Relaxed structures from a DFT study of the fcc Cu(111) / FeB-type TiSi(010) junction

They can include metastable forms and reference structures, such as a clean host or a free molecule. Learned potentials proposed many of the starting structures, and made any amorphous part.

The stack (60 Cu, 28 Si and 28 Ti atoms), relaxed in r2SCAN under constraints:
116
Lattice="5.0231 0 0 0 13.0752 0 0 0 35" pbc="T T F"
Cu 0 1.463 6.5
Cu 2.512 1.463 6.5
Cu 1.256 3.643 6.5
Cu 3.767 3.643 6.5
Cu 0 5.822 6.5
Cu 2.512 5.822 6.5
Cu 1.256 8.001 6.5
Cu 3.767 8.001 6.5
Cu 0 10.18 6.5
Cu 2.512 10.18 6.5
Cu 1.256 12.359 6.5
Cu 3.767 12.359 6.5
Cu 1.256 0.735 8.573
Cu 3.767 0.735 8.573
Cu 0 2.914 8.573
Cu 2.512 2.914 8.573
Cu 1.256 5.093 8.573
Cu 3.767 5.093 8.573
Cu 0 7.272 8.573
Cu 2.512 7.272 8.573
Cu 1.256 9.452 8.573
Cu 3.767 9.452 8.573
Cu 0 11.631 8.573
Cu 2.512 11.631 8.573
Cu 2.463 0.02 10.616
Cu 0.029 4.382 10.628
Cu 2.536 4.359 10.613
Cu 1.284 6.554 10.642
Cu 3.808 6.552 10.637
Cu 0 8.719 10.648
Cu 1.221 10.902 10.613
Cu 3.729 10.912 10.615
Cu 4.977 0.021 10.654
Cu 1.231 2.187 10.657
Cu 3.762 2.185 10.653
Cu 2.518 8.722 10.651
Cu 2.505 1.468 12.694
Cu 1.339 3.64 12.689
Cu 3.864 3.656 12.676
Cu 0.1 5.846 12.731
Cu 2.605 5.819 12.654
Cu 1.231 8.02 12.741
Cu 2.406 10.184 12.688
Cu 4.905 10.181 12.665
Cu 1.161 12.351 12.662
Cu 3.629 12.38 12.671
Cu 3.773 7.966 12.765
Cu 4.993 1.435 12.865
Cu 4.81 11.697 14.626
Cu 2.802 2.844 14.737
Cu 1.497 5.05 14.715
Cu 3.989 5.08 14.74
Cu 3.474 9.394 14.73
Cu 1.517 0.636 14.779
Cu 0.342 2.944 14.836
Cu 2.316 7.235 14.777
Cu 0.939 9.459 14.828
Cu 2.32 11.511 14.783
Cu 4.192 0.869 15.512
Cu 4.817 7.292 15.525
Si 4.202 2.858 16.83
Si 3.111 6.002 16.76
Si 4.477 9.325 16.819
Si 3.072 12.463 16.803
Ti 1.772 1.886 17.001
Ti 1.992 8.473 17.038
Ti 0.591 11.718 17.014
Ti 0.564 5.137 17.072
Si 1.781 0.047 18.734
Ti 4.347 0.911 18.672
Si 0.656 3.289 18.741
Ti 3.091 4.189 18.727
Si 1.817 6.59 18.722
Ti 4.415 7.445 18.676
Si 0.753 9.86 18.744
Ti 3.181 10.722 18.722
Ti 1.828 1.872 20.547
Si 4.255 2.727 20.533
Ti 0.641 5.144 20.531
Si 3.244 6.021 20.527
Si 4.307 9.263 20.523
Ti 0.639 11.685 20.542
Si 3.235 12.557 20.527
Ti 1.875 8.415 20.553
Si 1.786 0.043 22.344
Ti 4.383 0.903 22.336
Si 0.701 3.315 22.34
Ti 3.13 4.175 22.333
Si 1.789 6.58 22.341
Ti 4.39 7.443 22.335
Si 0.716 9.851 22.343
Ti 3.145 10.71 22.327
Ti 1.864 1.879 24.15
Si 4.29 2.736 24.15
Ti 0.634 5.148 24.15
Si 3.231 6.005 24.15
Ti 1.864 8.417 24.15
Si 4.29 9.274 24.15
Ti 0.634 11.686 24.15
Si 3.231 12.543 24.15
Si 1.778 0.047 25.959
Ti 4.376 0.904 25.959
Si 0.719 3.316 25.959
Ti 3.145 4.173 25.959
Si 1.778 6.585 25.959
Ti 4.376 7.442 25.959
Si 0.719 9.854 25.959
Ti 3.145 10.711 25.959
Ti 1.864 1.879 27.768
Si 4.29 2.736 27.768
Ti 0.634 5.148 27.768
Si 3.231 6.005 27.768
Ti 1.864 8.417 27.768
Si 4.29 9.274 27.768
Ti 0.634 11.686 27.768
Si 3.231 12.543 27.768

The stack (60 Cu, 28 Si and 28 Ti atoms), relaxed in r2SCAN under constraints:
116
Lattice="5.0231 0 0 0 13.0752 0 0 0 35" pbc="T T F"
Cu 0 1.463 6.5
Cu 2.512 1.463 6.5
Cu 1.256 3.643 6.5
Cu 3.767 3.643 6.5
Cu 0 5.822 6.5
Cu 2.512 5.822 6.5
Cu 1.256 8.001 6.5
Cu 3.767 8.001 6.5
Cu 0 10.18 6.5
Cu 2.512 10.18 6.5
Cu 1.256 12.359 6.5
Cu 3.767 12.359 6.5
Cu 1.256 0.735 8.573
Cu 3.767 0.735 8.573
Cu 0 2.914 8.573
Cu 2.512 2.914 8.573
Cu 1.256 5.093 8.573
Cu 3.767 5.093 8.573
Cu 0 7.272 8.573
Cu 2.512 7.272 8.573
Cu 1.256 9.452 8.573
Cu 3.767 9.452 8.573
Cu 0 11.631 8.573
Cu 2.512 11.631 8.573
Cu 0.041 0.005 10.627
Cu 2.546 0.003 10.648
Cu 1.293 2.182 10.639
Cu 3.792 2.179 10.635
Cu 2.491 4.372 10.636
Cu 5.001 4.362 10.633
Cu 1.211 6.532 10.633
Cu 2.463 8.717 10.629
Cu 4.981 8.717 10.639
Cu 1.259 10.909 10.639
Cu 3.784 10.905 10.615
Cu 3.719 6.539 10.655
Cu 2.567 10.194 12.646
Cu 0.087 1.443 12.681
Cu 2.589 1.416 12.747
Cu 1.198 3.635 12.688
Cu 3.684 3.625 12.676
Cu 4.897 5.804 12.719
Cu 1.148 7.939 12.685
Cu 3.641 7.996 12.717
Cu 0.055 10.16 12.704
Cu 3.894 12.347 12.684
Cu 2.382 5.83 12.762
Cu 1.355 12.374 12.756
Cu 1.546 9.266 14.631
Cu 2.282 2.81 14.75
Cu 4.787 2.831 14.706
Cu 2.856 11.565 14.719
Cu 4.047 0.617 14.773
Cu 0.93 4.946 14.817
Cu 3.504 5.01 14.763
Cu 4.808 7.234 14.775
Cu 4.005 9.445 14.793
Cu 0.368 11.471 14.852
Cu 1.535 0.566 15.528
Cu 2.13 7.005 15.489
Si 3.215 1.865 16.745
Si 2.1 5.011 16.818
Si 3.244 8.477 16.803
Si 1.856 11.603 16.816
Ti 4.535 5.983 17.006
Ti 0.704 9.214 17.01
Ti 4.337 12.465 17.043
Ti 0.729 2.719 17.065
Ti 1.904 0.417 18.672
Si 4.499 1.273 18.718
Ti 3.223 3.675 18.715
Si 0.636 4.571 18.734
Ti 1.971 6.951 18.668
Si 4.537 7.817 18.734
Ti 3.142 10.215 18.724
Si 0.549 11.074 18.742
Si 3.073 1.843 20.522
Ti 0.653 2.719 20.526
Si 2.061 5.135 20.527
Ti 4.488 5.989 20.543
Si 3.083 8.38 20.525
Ti 0.657 9.252 20.542
Si 2.013 11.676 20.52
Ti 4.446 12.523 20.549
Ti 1.928 0.421 22.331
Si 4.528 1.283 22.336
Ti 3.187 3.688 22.328
Si 0.594 4.547 22.335
Ti 1.934 6.959 22.333
Si 4.532 7.819 22.341
Ti 3.173 10.228 22.324
Si 0.579 11.087 22.34
Si 3.087 1.858 24.147
Ti 0.661 2.715 24.147
Si 2.028 5.127 24.147
Ti 4.453 5.984 24.147
Si 3.087 8.396 24.147
Ti 0.661 9.253 24.147
Si 2.028 11.664 24.147
Ti 4.453 12.521 24.147
Ti 1.942 0.421 25.955
Si 4.539 1.278 25.955
Ti 3.173 3.69 25.955
Si 0.575 4.547 25.955
Ti 1.942 6.959 25.955
Si 4.539 7.816 25.955
Ti 3.173 10.228 25.955
Si 0.575 11.085 25.955
Si 3.087 1.858 27.764
Ti 0.661 2.715 27.764
Si 2.028 5.127 27.764
Ti 4.453 5.984 27.764
Si 3.087 8.396 27.764
Ti 0.661 9.253 27.764
Si 2.028 11.664 27.764
Ti 4.453 12.521 27.764

The stack (60 Cu, 28 Si and 28 Ti atoms), relaxed in r2SCAN under constraints:
116
Lattice="5.0231 0 0 0 13.0752 0 0 0 35" pbc="T T F"
Cu 0 1.463 6.5
Cu 2.512 1.463 6.5
Cu 1.256 3.643 6.5
Cu 3.767 3.643 6.5
Cu 0 5.822 6.5
Cu 2.512 5.822 6.5
Cu 1.256 8.001 6.5
Cu 3.767 8.001 6.5
Cu 0 10.18 6.5
Cu 2.512 10.18 6.5
Cu 1.256 12.359 6.5
Cu 3.767 12.359 6.5
Cu 1.256 0.735 8.573
Cu 3.767 0.735 8.573
Cu 0 2.914 8.573
Cu 2.512 2.914 8.573
Cu 1.256 5.093 8.573
Cu 3.767 5.093 8.573
Cu 0 7.272 8.573
Cu 2.512 7.272 8.573
Cu 1.256 9.452 8.573
Cu 3.767 9.452 8.573
Cu 0 11.631 8.573
Cu 2.512 11.631 8.573
Cu 2.503 0.011 10.64
Cu 5.009 0.015 10.637
Cu 1.238 2.201 10.638
Cu 3.751 2.2 10.636
Cu 3.745 6.548 10.649
Cu 2.505 8.743 10.61
Cu 5.013 8.711 10.595
Cu 1.254 10.91 10.605
Cu 3.753 10.918 10.621
Cu 2.497 4.371 10.687
Cu 5.004 4.376 10.657
Cu 1.253 6.542 10.65
Cu 5.015 10.182 12.6
Cu 2.468 1.444 12.682
Cu 4.988 1.427 12.691
Cu 3.755 3.641 12.749
Cu 4.994 5.883 12.697
Cu 1.258 8.068 12.664
Cu 3.741 8.071 12.676
Cu 2.504 10.236 12.705
Cu 1.234 12.313 12.678
Cu 1.204 3.663 12.766
Cu 2.499 5.819 12.827
Cu 3.739 12.336 12.756
Cu 1.226 0.458 14.72
Cu 2.521 2.811 14.71
Cu 1.125 6.822 14.718
Cu 3.712 0.568 14.823
Cu 0.055 2.516 14.829
Cu 4.792 4.763 14.834
Cu 3.668 6.949 14.816
Cu 4.954 8.992 14.753
Cu 2.4 9.057 14.782
Cu 4.996 11.373 14.757
Cu 2.575 11.515 15.505
Cu 2.498 5.029 15.762
Si 1.096 3.555 16.748
Si 1.116 10.14 16.68
Si 2.388 0.497 16.803
Si 2.348 7.128 16.789
Ti 4.945 6.123 17.027
Ti 3.65 9.423 17.042
Ti 4.951 12.669 16.989
Ti 3.63 2.844 17.057
Ti 2.43 11.658 18.645
Si 3.77 0.976 18.729
Ti 1.179 1.853 18.722
Si 4.866 4.265 18.723
Ti 2.415 5.137 18.669
Si 3.761 7.538 18.719
Ti 1.169 8.422 18.708
Si 4.89 10.822 18.704
Si 2.328 0.397 20.514
Ti 3.705 2.824 20.524
Si 1.284 3.7 20.515
Ti 4.915 6.101 20.531
Si 2.322 6.956 20.51
Ti 3.71 9.376 20.515
Si 1.286 10.246 20.511
Ti 4.92 12.632 20.54
Si 3.776 0.997 22.327
Ti 1.182 1.855 22.315
Si 4.854 4.266 22.326
Ti 2.43 5.129 22.318
Si 3.776 7.54 22.323
Ti 1.183 8.398 22.313
Si 4.857 10.802 22.328
Ti 2.434 11.661 22.323
Si 2.335 0.421 24.134
Ti 3.702 2.833 24.134
Si 1.277 3.69 24.134
Ti 4.933 6.101 24.134
Si 2.335 6.958 24.134
Ti 3.702 9.37 24.134
Si 1.277 10.227 24.134
Ti 4.933 12.639 24.134
Si 3.788 1 25.943
Ti 1.191 1.857 25.943
Si 4.847 4.269 25.943
Ti 2.421 5.126 25.943
Si 3.788 7.538 25.943
Ti 1.191 8.395 25.943
Si 4.847 10.807 25.943
Ti 2.421 11.664 25.943
Si 2.335 0.421 27.752
Ti 3.702 2.833 27.752
Si 1.277 3.69 27.752
Ti 4.933 6.101 27.752
Si 2.335 6.958 27.752
Ti 3.702 9.37 27.752
Si 1.277 10.227 27.752
Ti 4.933 12.639 27.752

The stack (59 Cu, 28 Si and 28 Ti atoms), relaxed in r2SCAN under constraints:
115
Lattice="5.0231 0 0 0 13.0752 0 0 0 35" pbc="T T F"
Cu 0 1.463 6.5
Cu 2.512 1.463 6.5
Cu 1.256 3.643 6.5
Cu 3.767 3.643 6.5
Cu 0 5.822 6.5
Cu 2.512 5.822 6.5
Cu 1.256 8.001 6.5
Cu 3.767 8.001 6.5
Cu 0 10.18 6.5
Cu 2.512 10.18 6.5
Cu 1.256 12.359 6.5
Cu 3.767 12.359 6.5
Cu 1.256 0.735 8.573
Cu 3.767 0.735 8.573
Cu 0 2.914 8.573
Cu 2.512 2.914 8.573
Cu 1.256 5.093 8.573
Cu 3.767 5.093 8.573
Cu 0 7.272 8.573
Cu 2.512 7.272 8.573
Cu 1.256 9.452 8.573
Cu 3.767 9.452 8.573
Cu 0 11.631 8.573
Cu 2.512 11.631 8.573
Cu 2.524 0.006 10.644
Cu 5.016 0.006 10.644
Cu 1.252 2.176 10.639
Cu 3.767 2.185 10.642
Cu 2.507 4.356 10.587
Cu 5.016 4.39 10.614
Cu 1.244 6.561 10.618
Cu 3.77 6.564 10.63
Cu 5.014 8.721 10.641
Cu 1.255 10.899 10.63
Cu 2.51 8.741 10.674
Cu 3.758 10.912 10.652
Cu 2.501 5.809 12.587
Cu 4.999 1.446 12.743
Cu 2.511 1.453 12.724
Cu 1.229 3.67 12.651
Cu 3.761 3.689 12.655
Cu 5.016 5.879 12.74
Cu 1.24 7.979 12.717
Cu 5.015 10.151 12.668
Cu 1.269 12.373 12.663
Cu 3.748 7.991 12.783
Cu 2.497 10.226 12.79
Cu 3.781 12.353 12.784
Cu 1.236 2.312 14.674
Cu 3.68 2.442 14.73
Cu 2.434 4.545 14.712
Cu 4.986 4.564 14.746
Cu 2.456 6.976 14.719
Cu 1.309 9.271 14.749
Cu 0.197 11.482 14.662
Cu 3.759 9.415 14.803
Cu 2.45 13.024 14.816
Cu 4.896 7.127 15.337
Cu 4.782 0.532 15.677
Si 1.268 5.718 16.597
Si 0.007 2.632 16.699
Si 0.023 9.122 16.734
Si 1.221 12.198 16.738
Ti 2.443 1.603 16.931
Ti 2.492 8.215 16.935
Ti 3.703 11.428 16.891
Ti 3.765 4.978 16.967
Ti 4.977 0.664 18.6
Si 3.624 3.065 18.62
Ti 1.2 3.957 18.605
Si 2.518 6.361 18.63
Ti 4.98 7.208 18.559
Ti 1.214 10.464 18.648
Si 3.654 9.612 18.652
Si 2.538 12.86 18.655
Ti 2.48 1.635 20.45
Si 0.05 2.496 20.423
Ti 3.69 4.908 20.431
Si 1.09 5.781 20.425
Si 0.057 9.015 20.439
Si 1.092 12.31 20.443
Ti 2.489 8.173 20.458
Ti 3.697 11.438 20.455
Ti 4.972 0.669 22.241
Si 3.624 3.076 22.241
Ti 1.195 3.935 22.229
Si 2.544 6.338 22.245
Ti 4.97 7.196 22.241
Si 3.628 9.609 22.25
Ti 1.201 10.467 22.241
Si 2.547 12.88 22.249
Ti 2.469 1.639 24.055
Si 0.043 2.496 24.055
Ti 3.7 4.908 24.055
Si 1.102 5.765 24.055
Ti 2.469 8.176 24.055
Si 0.043 9.033 24.055
Ti 3.7 11.445 24.055
Si 1.102 12.302 24.055
Ti 4.981 0.664 25.864
Si 3.614 3.075 25.864
Ti 1.188 3.932 25.864
Si 2.555 6.344 25.864
Ti 4.981 7.201 25.864
Si 3.614 9.613 25.864
Ti 1.188 10.47 25.864
Si 2.555 12.882 25.864
Ti 2.469 1.639 27.673
Si 0.043 2.496 27.673
Ti 3.7 4.908 27.673
Si 1.102 5.765 27.673
Ti 2.469 8.176 27.673
Si 0.043 9.033 27.673
Ti 3.7 11.445 27.673
Si 1.102 12.302 27.673

The stack (58 Cu, 28 Si and 28 Ti atoms), relaxed in r2SCAN under constraints:
114
Lattice="5.0231 0 0 0 13.0752 0 0 0 35" pbc="T T F"
Cu 0 1.463 6.5
Cu 2.512 1.463 6.5
Cu 1.256 3.643 6.5
Cu 3.767 3.643 6.5
Cu 0 5.822 6.5
Cu 2.512 5.822 6.5
Cu 1.256 8.001 6.5
Cu 3.767 8.001 6.5
Cu 0 10.18 6.5
Cu 2.512 10.18 6.5
Cu 1.256 12.359 6.5
Cu 3.767 12.359 6.5
Cu 1.256 0.735 8.573
Cu 3.767 0.735 8.573
Cu 0 2.914 8.573
Cu 2.512 2.914 8.573
Cu 1.256 5.093 8.573
Cu 3.767 5.093 8.573
Cu 0 7.272 8.573
Cu 2.512 7.272 8.573
Cu 1.256 9.452 8.573
Cu 3.767 9.452 8.573
Cu 0 11.631 8.573
Cu 2.512 11.631 8.573
Cu 2.5 0.017 10.602
Cu 5.019 0.012 10.61
Cu 1.25 2.218 10.612
Cu 3.768 2.206 10.621
Cu 2.507 4.376 10.647
Cu 1.262 10.879 10.611
Cu 3.741 10.888 10.599
Cu 5.018 4.374 10.655
Cu 1.251 6.538 10.678
Cu 3.764 6.544 10.676
Cu 2.518 8.701 10.693
Cu 5.016 8.688 10.657
Cu 0.009 1.49 12.646
Cu 2.505 1.492 12.626
Cu 4.983 10.188 12.592
Cu 1.252 12.321 12.639
Cu 3.74 12.332 12.615
Cu 1.247 3.688 12.748
Cu 3.742 3.676 12.741
Cu 2.517 5.818 12.754
Cu 4.991 5.801 12.758
Cu 1.248 7.988 12.792
Cu 2.485 10.107 12.781
Cu 3.771 7.965 12.92
Cu 3.787 0.69 14.583
Cu 1.281 0.662 14.65
Cu 5.014 2.91 14.743
Cu 1.173 6.446 14.73
Cu 0.141 9.145 14.719
Cu 2.535 11.524 14.724
Cu 5.017 11.602 14.696
Cu 2.453 2.883 14.778
Cu 3.874 5.33 15.063
Cu 2.527 8.723 15.16
Si 2.566 6.748 16.544
Si 3.85 10.168 16.456
Si 2.576 0.245 16.59
Si 3.732 3.498 16.627
Ti 1.239 4.426 16.675
Ti 0.001 7.607 16.741
Ti 0.007 1.157 16.85
Ti 1.333 10.858 16.863
Ti 3.797 5.377 18.434
Ti 2.546 8.624 18.383
Ti 2.54 2.106 18.49
Si 0.126 3.015 18.504
Si 1.217 6.226 18.474
Si 0.087 9.45 18.478
Ti 3.8 11.879 18.467
Si 1.202 12.764 18.5
Si 2.651 0.26 20.288
Ti 0.052 1.142 20.3
Si 3.691 3.557 20.29
Ti 1.268 4.414 20.31
Si 2.649 6.815 20.268
Ti 0.057 7.651 20.301
Si 3.685 10.045 20.272
Ti 1.26 10.919 20.29
Ti 2.545 2.1 22.087
Si 0.122 2.966 22.098
Ti 3.799 5.379 22.091
Si 1.205 6.232 22.096
Ti 2.543 8.635 22.086
Si 0.117 9.49 22.093
Ti 3.791 11.896 22.08
Si 1.194 12.763 22.093
Si 2.641 0.267 23.903
Ti 0.044 1.124 23.903
Si 3.7 3.536 23.903
Ti 1.274 4.393 23.903
Si 2.641 6.805 23.903
Ti 0.044 7.662 23.903
Si 3.7 10.074 23.903
Ti 1.274 10.931 23.903
Ti 2.555 2.1 25.712
Si 0.13 2.957 25.712
Ti 3.786 5.368 25.712
Si 1.188 6.225 25.712
Ti 2.555 8.637 25.712
Si 0.13 9.494 25.712
Ti 3.786 11.906 25.712
Si 1.188 12.763 25.712
Si 2.641 0.267 27.521
Ti 0.044 1.124 27.521
Si 3.7 3.536 27.521
Ti 1.274 4.393 27.521
Si 2.641 6.805 27.521
Ti 0.044 7.662 27.521
Si 3.7 10.074 27.521
Ti 1.274 10.931 27.521

The stack (60 Cu, 29 Si and 29 Ti atoms), relaxed in r2SCAN under constraints:
118
Lattice="5.0231 0 0 0 13.0752 0 0 0 35" pbc="T T F"
Cu 0 1.463 6.5
Cu 2.512 1.463 6.5
Cu 1.256 3.643 6.5
Cu 3.767 3.643 6.5
Cu 0 5.822 6.5
Cu 2.512 5.822 6.5
Cu 1.256 8.001 6.5
Cu 3.767 8.001 6.5
Cu 0 10.18 6.5
Cu 2.512 10.18 6.5
Cu 1.256 12.359 6.5
Cu 3.767 12.359 6.5
Cu 1.256 0.735 8.573
Cu 3.767 0.735 8.573
Cu 0 2.914 8.573
Cu 2.512 2.914 8.573
Cu 1.256 5.093 8.573
Cu 3.767 5.093 8.573
Cu 0 7.272 8.573
Cu 2.512 7.272 8.573
Cu 1.256 9.452 8.573
Cu 3.767 9.452 8.573
Cu 0 11.631 8.573
Cu 2.512 11.631 8.573
Cu 2.501 0.04 10.639
Cu 5.014 0.034 10.629
Cu 1.255 6.537 10.649
Cu 3.766 6.507 10.613
Cu 0 8.729 10.608
Cu 2.503 8.728 10.609
Cu 1.243 10.931 10.603
Cu 3.757 10.932 10.598
Cu 1.253 2.186 10.694
Cu 3.762 2.187 10.681
Cu 0.003 4.349 10.665
Cu 2.507 4.357 10.665
Cu 3.76 7.939 12.585
Cu 2.481 10.218 12.614
Cu 4.997 10.223 12.618
Cu 0.002 5.792 12.734
Cu 1.249 8.019 12.694
Cu 1.237 12.418 12.683
Cu 3.746 12.415 12.67
Cu 2.508 1.485 12.846
Cu 5.016 1.472 12.809
Cu 1.259 3.636 12.794
Cu 3.766 3.641 12.771
Cu 2.504 5.799 12.752
Cu 3.711 9.355 14.511
Cu 0.031 7.258 14.744
Cu 1.191 9.535 14.711
Cu 2.514 11.682 14.692
Cu 4.969 11.709 14.687
Cu 2.45 7.258 14.771
Cu 0.019 2.952 14.871
Cu 1.264 5.085 14.908
Cu 3.77 5.105 14.882
Cu 1.287 0.801 14.989
Cu 3.782 0.776 14.963
Cu 2.536 2.965 14.976
Si 3.751 7.962 16.555
Si 1.262 10.974 16.626
Ti 3.794 10.44 16.724
Si 0.105 6.021 16.892
Si 0.078 0.047 16.999
Si 3.788 3.228 17.017
Ti 1.302 8.568 17.199
Ti 1.238 2.444 17.279
Ti 2.584 5.702 17.293
Ti 2.655 12.903 17.266
Si 2.491 10.461 18.882
Si 2.467 3.856 19.023
Ti 0.009 11.373 19.042
Si 1.324 0.716 19.12
Ti 3.828 1.535 19.091
Ti 0.002 4.665 19.064
Si 1.296 7.016 19.059
Ti 3.765 8.008 19.08
Ti 1.304 8.984 20.774
Si 3.881 9.879 20.81
Ti 2.511 12.272 20.833
Si 4.93 0.064 20.881
Ti 1.279 2.489 20.903
Si 3.864 3.321 20.886
Ti 2.502 5.702 20.862
Si 4.92 6.554 20.864
Ti 3.795 8.034 22.64
Si 2.436 10.425 22.637
Si 1.371 0.624 22.67
Ti 3.79 1.493 22.678
Si 2.433 3.906 22.686
Ti 0.008 4.752 22.673
Si 1.361 7.175 22.654
Ti 0.006 11.292 22.652
Si 4.94 0.051 24.475
Ti 1.284 2.463 24.475
Si 3.881 3.32 24.475
Ti 2.515 5.732 24.475
Si 4.94 6.589 24.475
Ti 1.284 9.001 24.475
Si 3.881 9.858 24.475
Ti 2.515 12.269 24.475
Si 1.37 0.631 26.284
Ti 3.795 1.488 26.284
Si 2.429 3.9 26.284
Ti 0.003 4.757 26.284
Si 1.37 7.168 26.284
Ti 3.795 8.025 26.284
Si 2.429 10.437 26.284
Ti 0.003 11.294 26.284
Si 4.94 0.051 28.093
Ti 1.284 2.463 28.093
Si 3.881 3.32 28.093
Ti 2.515 5.732 28.093
Si 4.94 6.589 28.093
Ti 1.284 9.001 28.093
Si 3.881 9.858 28.093
Ti 2.515 12.269 28.093

One of the parted halves (60 Cu atoms), relaxed in r2SCAN with the first 24 atoms held:
60
Lattice="5.0231 0 0 0 13.0752 0 0 0 35" pbc="T T F"
Cu 0 1.463 6.5
Cu 2.512 1.463 6.5
Cu 1.256 3.643 6.5
Cu 3.767 3.643 6.5
Cu 0 5.822 6.5
Cu 2.512 5.822 6.5
Cu 1.256 8.001 6.5
Cu 3.767 8.001 6.5
Cu 0 10.18 6.5
Cu 2.512 10.18 6.5
Cu 1.256 12.359 6.5
Cu 3.767 12.359 6.5
Cu 1.256 0.735 8.573
Cu 3.767 0.735 8.573
Cu 0 2.914 8.573
Cu 2.512 2.914 8.573
Cu 1.256 5.093 8.573
Cu 3.767 5.093 8.573
Cu 0 7.272 8.573
Cu 2.512 7.272 8.573
Cu 1.256 9.452 8.573
Cu 3.767 9.452 8.573
Cu 0 11.631 8.573
Cu 2.512 11.631 8.573
Cu 2.506 0.009 10.639
Cu 5.017 0.01 10.639
Cu 1.25 2.189 10.639
Cu 3.762 2.189 10.639
Cu 2.506 4.368 10.639
Cu 5.017 4.368 10.639
Cu 1.25 6.547 10.64
Cu 3.761 6.547 10.64
Cu 2.505 8.726 10.639
Cu 5.017 8.726 10.639
Cu 1.25 10.905 10.639
Cu 3.761 10.906 10.639
Cu 2.5 1.463 12.706
Cu 5.011 1.463 12.706
Cu 1.244 3.642 12.707
Cu 3.755 3.643 12.707
Cu 2.499 5.821 12.707
Cu 5.011 5.822 12.706
Cu 1.244 8.001 12.706
Cu 3.755 8.001 12.707
Cu 2.5 10.18 12.706
Cu 5.012 10.18 12.706
Cu 1.244 12.359 12.706
Cu 3.755 12.359 12.706
Cu 1.247 0.731 14.761
Cu 3.759 0.732 14.761
Cu 2.503 2.911 14.761
Cu 5.014 2.911 14.761
Cu 1.247 5.09 14.761
Cu 3.759 5.09 14.761
Cu 2.504 7.27 14.761
Cu 5.016 7.27 14.761
Cu 1.248 9.449 14.761
Cu 3.76 9.449 14.76
Cu 2.505 11.628 14.761
Cu 5.016 11.628 14.761

One of the parted halves (28 Si and 28 Ti atoms), relaxed in r2SCAN with the first 24 atoms held:
56
Lattice="5.0231 0 0 0 13.0752 0 0 0 35" pbc="T T F"
Ti 1.864 1.879 24.15
Si 4.29 2.736 24.15
Ti 0.634 5.148 24.15
Si 3.231 6.005 24.15
Ti 1.864 8.417 24.15
Si 4.29 9.274 24.15
Ti 0.634 11.686 24.15
Si 3.231 12.543 24.15
Si 1.778 0.047 25.959
Ti 4.376 0.904 25.959
Si 0.719 3.316 25.959
Ti 3.145 4.173 25.959
Si 1.778 6.585 25.959
Ti 4.376 7.442 25.959
Si 0.719 9.854 25.959
Ti 3.145 10.711 25.959
Ti 1.864 1.879 27.768
Si 4.29 2.736 27.768
Ti 0.634 5.148 27.768
Si 3.231 6.005 27.768
Ti 1.864 8.417 27.768
Si 4.29 9.274 27.768
Ti 0.634 11.686 27.768
Si 3.231 12.543 27.768
Si 4.474 2.787 16.819
Si 3.045 6.055 16.819
Si 4.475 9.323 16.817
Si 3.045 12.592 16.817
Ti 1.942 1.907 17.095
Ti 0.557 5.176 17.097
Ti 1.941 8.445 17.094
Ti 0.556 11.712 17.096
Ti 4.396 0.917 18.675
Ti 3.124 4.186 18.675
Ti 4.395 7.456 18.675
Ti 3.124 10.724 18.674
Si 1.792 0.048 18.752
Si 0.706 3.316 18.752
Si 1.792 6.587 18.752
Si 0.705 9.854 18.752
Ti 1.857 1.876 20.544
Si 4.278 2.738 20.532
Ti 0.641 5.145 20.544
Si 3.242 6.008 20.532
Ti 1.857 8.415 20.545
Si 4.278 9.277 20.533
Ti 0.641 11.682 20.544
Si 3.243 12.544 20.532
Si 1.79 0.044 22.345
Ti 4.389 0.904 22.336
Si 0.707 3.312 22.345
Ti 3.132 4.172 22.336
Si 1.789 6.581 22.345
Ti 4.389 7.442 22.336
Si 0.707 9.85 22.345
Ti 3.131 10.71 22.337
